Relaxed structures from a DFT study of these cases:
- an O vacancy near the interface of amorphous Al2O3 on amorphous In3GaZn2O8
- an O vacancy with added F near the interface of amorphous Al2O3 on amorphous In3GaZn2O8

They can include metastable forms and reference structures, such as a clean host or a free molecule. Learned potentials proposed many of the starting structures, and made any amorphous part.

A periodic cell (Al52FGa10In30O158Zn20, charge -1), relaxed in r2SCAN:
271
Lattice="11 0 0 0 11 0 0 0 26.1985" pbc="T T T"
O 7.573 9.462 0.245
O 0.351 10.059 0.214
In 8.227 3.503 0.446
In 2.563 3.729 0.635
O 5.536 7.151 0.601
Zn 6.976 0.233 0.793
Zn 3.612 0.306 0.776
O 9.235 5.184 0.96
O 6.008 3.165 1.14
Ga 5.733 5.264 1.069
In 3.471 7.438 1.129
In 9.414 9.102 1.13
O 1.317 7.714 1.166
O 3.86 5.195 1.421
In 0.109 5.993 1.424
Zn 0.047 2.389 1.637
O 9.178 2.219 1.745
O 3.28 9.647 1.753
O 3.292 2.012 1.865
Zn 1.342 9.693 1.996
O 1.021 3.99 2.204
O 5.898 0.063 2.391
O 9.462 7.467 2.424
O 0.849 0.751 2.552
O 8.879 10.497 2.639
O 6.556 5.654 2.742
Zn 8.475 5.714 2.694
In 5.375 2.041 2.772
O 3.971 7.217 3.177
Ga 2.36 1.512 3.439
Zn 4.109 5.077 3.442
Ga 10.361 0.066 3.571
Zn 8.867 2.68 3.593
O 0.576 6.469 3.623
In 4.279 9.429 3.611
O 0.255 9.402 3.672
O 7.19 1.899 4.007
O 9.428 4.483 3.961
O 4.85 3.472 4.092
Ga 10.201 7.697 4.144
O 3.61 0.385 4.216
O 6.157 8.901 4.235
In 7.238 10.696 4.208
In 0.667 4.386 4.283
Zn 2.337 7.05 4.293
In 6.389 6.85 4.597
O 10.071 1.464 4.706
O 1.686 2.58 4.73
O 2.678 5.209 4.809
O 8.523 7.097 5.04
O 2.96 8.645 5.205
Zn 1.199 9.41 5.473
In 6.189 2.815 5.674
O 6.828 4.931 5.735
O 8.778 10.151 5.671
O 10.851 8.039 5.913
O 6.166 0.532 5.985
In 8.933 4.968 6.016
Zn 4.058 0.591 6.114
O 0.025 4.66 6.269
O 5.183 6.913 6.347
Zn 1.185 1.788 6.387
O 1.579 10.911 6.546
In 9.191 1.017 6.56
O 4.255 2.544 6.584
In 2.938 4.508 6.712
O 8.207 2.914 6.763
In 8.895 8.402 6.915
Zn 0.392 6.459 7.038
In 3.773 8.191 7.14
Zn 5.963 5.51 7.405
O 2.241 6.325 7.583
O 9.421 6.426 7.641
O 4.234 10.291 7.621
O 1.942 2.983 7.776
F 1.658 8.681 7.771
O 10.856 1.192 7.905
In 6.327 10.756 7.968
O 7.187 8.767 8.122
Ga 0.773 10.386 8.164
O 4.374 4.667 8.297
O 8.248 0.595 8.388
In 3.958 2.559 8.699
O 10.155 9.392 8.74
O 5.908 1.756 8.821
In 7.739 2.792 8.864
O 6.972 4.856 8.987
In 0.39 2.977 9.183
Zn 8.779 5.645 9.281
O 4.107 8.063 9.273
Zn 2.417 6.951 9.453
O 9.508 3.831 9.613
O 1.552 10.101 9.814
In 3.721 10.101 9.8
In 9.321 0.118 10.088
O 3.271 1.179 10.088
In 6.743 8.356 10.128
In 5.095 5.109 10.226
Ga 10.392 8.196 10.226
O 5.903 10.31 10.18
O 1.912 3.682 10.446
O 8.713 7.281 10.414
O 0.697 6.94 10.464
O 10.742 1.52 10.641
O 4.77 3.194 10.81
Zn 1.446 0.636 10.879
Zn 5.941 1.466 10.85
O 7.934 1.665 10.86
O 3.341 6.163 11.07
O 6.149 6.597 11.169
O 9.938 9.573 11.489
Ga 3.135 2.731 11.622
In 9.294 2.888 11.839
In 1.508 5.289 11.835
O 3.647 9.584 11.978
Zn 8.048 6.364 12.089
In 4.454 7.566 12.164
O 10.838 4.08 12.396
O 2.187 1.334 12.479
O 7.991 4.518 12.549
O 6.244 8.704 12.552
O 5.26 1.281 12.698
Zn 5.418 10.412 12.782
O 2.912 4.052 12.906
Ga 9.927 9.008 13.255
O 10.047 1.458 13.374
O 8.689 7.618 13.461
In 2.436 9.488 13.645
Ga 0.864 1.476 13.697
O 0.616 8.391 13.715
O 0.939 5.687 14.003
O 3.473 7.572 13.964
Al 10.967 4.255 14.125
Ga 5.878 2.109 14.183
O 5.707 3.957 14.215
Al 7.558 4.239 14.243
Zn 3.893 4.598 14.332
O 7.693 2.436 14.467
In 7.1 8.532 14.51
O 1.279 10.943 14.615
O 6.298 10.451 14.66
O 0.928 2.941 14.786
O 9.402 9.947 14.792
Al 0.745 7.106 14.931
O 9.445 4.532 14.99
In 9.134 1.103 15.231
O 7.287 5.731 15.326
O 3.059 9.401 15.714
O 10.205 7.267 15.839
Al 3.652 7.66 15.817
O 5.237 1.608 15.914
O 4.054 5.791 15.896
Al 8.967 5.987 15.938
O 5.623 7.705 15.914
O 1.929 6.913 16.193
Al 6.121 0.086 16.268
O 2.99 3.552 16.335
Al 9.755 8.977 16.271
Al 1.816 10.531 16.29
Al 5.78 5.874 16.368
Al 1.234 2.679 16.543
O 8.074 8.487 16.591
O 10.387 2.078 16.721
Al 2.373 5.223 16.691
O 7.806 0.413 16.781
O 2.054 1.158 16.886
O 0.267 9.73 16.945
Al 4.529 2.891 16.957
O 0.625 4.354 17.069
O 5.732 4.203 17.207
Al 9.775 3.601 17.408
O 5.483 9.872 17.383
O 8.877 5.177 17.513
Al 6.538 8.307 17.462
O 8.031 2.9 17.83
O 6.614 6.437 17.945
O 3.853 7.77 17.858
Al 7.256 4.474 18.104
O 2.578 10.27 18.216
Al 7.901 1.242 18.34
Al 4.081 9.423 18.34
O 2.534 5.342 18.448
O 4.205 2.052 18.457
Al 2.534 1.156 18.715
Al 0.813 9.642 18.682
O 1.418 2.605 18.798
Al 2.703 6.997 18.95
Al 1.088 4.411 19.076
O 6.458 0.628 19.165
O 10.18 3.521 19.198
O 1.311 8.024 19.164
O 6.809 8.583 19.226
O 10.137 9.123 19.296
O 9.312 0.908 19.365
Al 10.871 1.879 19.534
O 0.014 5.787 19.454
O 0.776 0.237 19.56
Al 7.187 6.85 19.676
O 7.481 4.777 19.858
Al 10.642 7.47 19.92
Al 5.068 1.58 19.972
Al 9.41 5.072 19.964
O 8.896 6.845 20.037
O 4.509 9.394 20.136
Al 6.357 10.026 20.285
Al 9.456 10.386 20.276
O 3.33 0.92 20.403
O 3.404 6.819 20.557
O 1.814 4.343 20.897
O 5.905 6.427 20.854
O 5.91 2.865 20.968
O 7.946 10.242 21.073
O 0.419 1.933 21.272
Al 6.117 4.671 21.315
Al 4.8 7.798 21.307
O 5.544 0.399 21.38
Al 0.933 0.219 21.477
O 2.055 9.847 21.54
Al 3.771 10.518 21.48
O 9.812 4.669 21.637
Al 2.919 5.526 21.643
O 0.126 7.459 21.634
O 10.387 10.436 21.751
O 6.145 8.813 21.959
Al 1.35 3.125 22.088
O 4.34 4.597 22.19
Al 6.499 1.694 22.311
Al 1.679 8.182 22.401
Al 0.084 5.782 22.537
O 3.598 8.297 22.598
O 8.16 2.308 22.69
Al 7.527 9.594 22.661
O 7.157 4.878 22.827
O 1.862 6.325 22.809
O 2.745 2.439 22.999
Al 8.796 4.123 22.985
O 0.607 4.064 23.333
O 3.959 10.934 23.29
O 1.005 0.443 23.424
Al 10.419 10.007 23.444
Al 4.128 3.423 23.507
O 8.947 8.911 23.477
O 6.987 0.092 23.552
O 5.573 2.411 23.679
O 9.781 5.904 23.774
Al 2.635 0.885 23.883
O 0.722 8.825 23.87
O 4.962 6.431 24.055
Al 6.51 5.765 24.245
Al 4.106 7.901 24.228
Al 8.568 1.555 24.271
Al 5.385 10.797 24.349
Al 9.204 7.391 24.44
O 9.822 0.333 24.574
O 9.323 3.363 24.602
O 7.507 7.12 24.844
O 5.354 9.094 24.823
Al 0.052 3.853 24.975
O 3.99 3.39 25.286
Al 0.523 0.599 25.38
O 2.782 8.037 25.361
O 2.339 0.612 25.555
O 7.457 1.778 25.645
Al 5.669 2.585 25.587
O 6.559 4.603 25.576
Al 0.989 8.406 25.642
O 5.17 0.764 25.819
O 10.228 7.783 25.809
Al 6.519 8.216 25.845
O 0.436 2.327 25.861
O 1.02 4.966 25.935

A periodic cell (Al52FGa10In30O158Zn20, charge -1), relaxed in HSE06:
271
Lattice="11 0 0 0 11 0 0 0 26.1985" pbc="T T T"
O 7.536 9.468 0.239
O 0.322 10.068 0.199
In 8.224 3.526 0.387
O 5.503 7.183 0.585
In 2.56 3.731 0.657
Zn 6.932 0.237 0.791
Zn 3.593 0.324 0.769
O 9.227 5.183 0.961
Ga 5.711 5.298 1.03
O 5.975 3.189 1.125
In 3.441 7.465 1.1
O 1.294 7.718 1.123
In 9.379 9.094 1.086
O 3.843 5.215 1.404
In 0.085 6.01 1.406
Zn 0.035 2.346 1.619
O 9.157 2.237 1.676
O 3.253 9.663 1.751
O 3.277 2.013 1.912
Zn 1.311 9.715 1.97
O 1.027 3.921 2.249
O 5.86 0.128 2.4
O 9.473 7.473 2.38
O 0.849 0.75 2.608
O 8.865 10.486 2.596
O 6.509 5.679 2.718
Zn 8.444 5.729 2.673
In 5.345 2.112 2.765
O 3.897 7.247 3.15
Zn 4.111 5.158 3.418
Ga 2.341 1.514 3.491
Zn 8.854 2.685 3.515
Ga 10.311 0.032 3.589
O 0.579 6.468 3.572
In 4.236 9.423 3.596
O 0.246 9.394 3.664
O 7.145 1.939 3.947
O 9.386 4.489 3.935
Ga 10.207 7.685 4.112
O 4.728 3.493 4.158
O 6.131 8.929 4.157
In 7.251 10.696 4.165
O 3.549 0.342 4.281
In 0.629 4.39 4.27
Zn 2.308 7.077 4.325
O 10.028 1.492 4.616
In 6.418 6.906 4.564
O 2.655 5.24 4.834
O 1.77 2.554 4.896
O 8.523 7.153 4.962
O 2.942 8.685 5.239
Zn 1.168 9.417 5.447
In 6.299 2.865 5.617
O 6.815 4.988 5.642
O 8.868 10.186 5.575
O 10.845 8.007 5.907
O 6.34 0.462 5.996
In 8.912 4.973 5.989
Zn 4.323 0.504 6.054
In 3.107 3.882 6.243
O 0.006 4.804 6.167
O 5.183 6.974 6.267
In 9.196 1.065 6.514
Zn 1.151 1.598 6.57
O 4.514 2.389 6.605
O 8.1 2.944 6.739
In 8.887 8.409 6.838
O 1.056 10.663 6.858
Zn 0.306 6.469 7.119
In 3.914 8.272 7.165
Zn 5.858 5.487 7.298
O 10.603 2.085 7.561
O 9.242 6.404 7.581
O 4.296 10.31 7.624
O 2.153 2.805 7.768
O 1.853 7.874 7.877
O 7.209 8.787 8.003
In 6.434 10.777 8.032
O 4.18 4.711 8.071
Ga 0.952 9.515 8.278
O 8.385 0.553 8.403
In 4.033 2.542 8.719
F 0.938 5.421 8.687
O 10.202 9.117 8.824
O 5.992 1.74 8.895
In 7.812 2.795 8.854
O 6.815 4.84 8.905
In 0.408 3.253 9.061
Zn 8.618 5.638 9.238
O 4.469 8.028 9.242
Zn 2.08 7.081 9.64
O 9.412 3.902 9.734
In 6.567 8.19 9.911
O 1.766 9.854 9.864
In 3.888 10.059 9.884
In 4.871 5.205 10.04
O 3.367 1.095 10.051
In 9.325 0.138 10.189
O 6.029 10.224 10.209
O 10.823 1.497 10.414
O 8.506 7.22 10.432
Ga 10.159 8.089 10.41
O 1.832 3.679 10.51
Zn 1.509 0.641 10.624
O 4.678 3.271 10.73
Zn 5.971 1.597 10.907
O 7.976 1.695 10.89
O 0.532 7.017 10.888
O 3.201 6.261 10.996
O 6.018 6.508 11.169
Ga 3.067 2.772 11.61
O 9.812 9.564 11.556
In 9.301 2.96 11.833
In 1.438 5.283 11.919
O 3.703 9.521 12.024
Zn 7.867 6.383 12.163
In 4.435 7.478 12.238
O 2.146 1.326 12.357
O 10.825 4.052 12.531
O 5.341 1.228 12.699
O 8.02 4.541 12.693
O 6.184 8.557 12.718
Zn 5.489 10.339 12.766
O 2.947 4.113 12.882
O 10.055 1.432 13.344
Ga 9.912 8.976 13.321
O 8.675 7.598 13.522
Ga 0.877 1.451 13.629
In 2.435 9.43 13.645
O 0.598 8.38 13.799
O 3.402 7.513 13.993
O 0.931 5.643 14.118
Ga 5.918 2 14.228
O 5.682 3.851 14.283
Al 7.487 4.179 14.32
Al 10.973 4.208 14.258
Zn 3.862 4.463 14.419
O 7.715 2.399 14.521
In 7.104 8.532 14.578
O 1.342 10.939 14.576
O 6.356 10.48 14.686
O 0.966 2.866 14.795
O 9.414 9.941 14.844
Al 0.745 7.09 15
In 9.181 1.085 15.234
O 9.52 4.431 15.271
O 7.3 5.651 15.411
O 3.074 9.376 15.719
Al 3.642 7.632 15.838
O 4.051 5.773 15.921
O 10.2 7.252 15.903
O 5.627 7.672 15.941
O 5.262 1.568 15.962
Al 8.962 5.982 16.037
Al 6.168 0.066 16.311
O 3.027 3.532 16.317
O 1.933 6.905 16.259
Al 9.758 8.967 16.313
Al 1.833 10.517 16.262
Al 5.765 5.853 16.416
Al 1.251 2.639 16.561
O 8.073 8.457 16.623
O 10.413 2.052 16.737
Al 2.383 5.203 16.706
O 7.85 0.399 16.806
O 2.086 1.129 16.884
O 0.29 9.722 16.937
Al 4.55 2.867 16.975
O 0.672 4.338 17.049
Al 9.782 3.631 17.302
O 5.724 4.19 17.258
O 5.503 9.848 17.398
Al 6.53 8.277 17.49
O 8.891 5.213 17.638
O 8.044 2.916 17.795
O 3.865 7.756 17.874
O 6.605 6.424 17.977
Al 7.258 4.468 18.132
O 2.59 10.258 18.228
Al 7.918 1.266 18.336
Al 4.085 9.409 18.337
O 4.202 2.039 18.469
O 2.545 5.321 18.462
Al 2.543 1.136 18.712
Al 0.829 9.639 18.67
O 1.436 2.592 18.769
Al 2.693 6.984 18.943
O 10.21 3.528 19.141
Al 1.08 4.397 19.058
O 6.468 0.648 19.16
O 1.315 8.026 19.17
O 6.801 8.567 19.247
O 10.141 9.126 19.271
O 9.317 0.922 19.365
O 0.035 5.795 19.445
O 0.777 0.236 19.539
Al 10.877 1.885 19.49
Al 7.19 6.838 19.698
O 7.466 4.769 19.883
Al 9.42 5.072 19.896
Al 10.643 7.472 19.906
Al 5.064 1.577 19.974
O 8.903 6.842 20.025
O 4.511 9.399 20.134
Al 6.356 10.031 20.274
Al 9.461 10.392 20.251
O 3.328 0.915 20.408
O 3.407 6.817 20.549
O 1.809 4.341 20.893
O 5.907 6.431 20.878
O 5.886 2.871 20.974
O 7.95 10.243 21.052
O 0.426 1.936 21.241
Al 6.113 4.673 21.319
Al 4.798 7.806 21.293
Al 0.932 0.226 21.443
O 5.549 0.404 21.374
O 2.049 9.855 21.538
Al 3.766 10.513 21.471
O 9.808 4.669 21.595
Al 2.91 5.527 21.631
O 0.114 7.471 21.621
O 10.388 10.444 21.725
O 6.135 8.832 21.956
Al 1.333 3.129 22.076
O 4.326 4.605 22.207
Al 6.484 1.714 22.303
Al 1.666 8.185 22.38
Al 0.067 5.785 22.493
O 3.587 8.302 22.579
Al 7.519 9.615 22.639
O 8.141 2.326 22.682
O 7.15 4.881 22.83
O 1.843 6.33 22.785
O 2.72 2.447 23.005
Al 8.803 4.147 22.962
O 0.587 4.069 23.323
O 3.949 10.946 23.275
O 0.987 0.449 23.416
O 8.935 8.926 23.45
Al 10.409 10.018 23.414
O 6.988 0.109 23.544
Al 4.107 3.423 23.509
O 5.547 2.405 23.68
O 9.754 5.913 23.725
O 0.707 8.836 23.85
Al 2.618 0.884 23.867
O 4.959 6.46 24.064
Al 8.536 1.553 24.249
Al 6.501 5.782 24.229
Al 4.093 7.923 24.208
Al 5.377 10.82 24.325
Al 9.191 7.403 24.396
O 9.801 0.34 24.544
O 9.318 3.374 24.587
O 7.499 7.139 24.825
O 5.337 9.119 24.801
Al 0.051 3.829 24.964
Al 0.507 0.593 25.34
O 3.971 3.388 25.292
O 2.768 8.056 25.341
O 2.324 0.604 25.538
O 7.429 1.802 25.623
Al 5.648 2.58 25.581
O 6.552 4.64 25.578
Al 0.967 8.421 25.614
O 5.156 0.765 25.812
O 0.424 2.306 25.847
O 10.208 7.796 25.769
Al 6.492 8.228 25.811
O 0.999 4.922 25.971
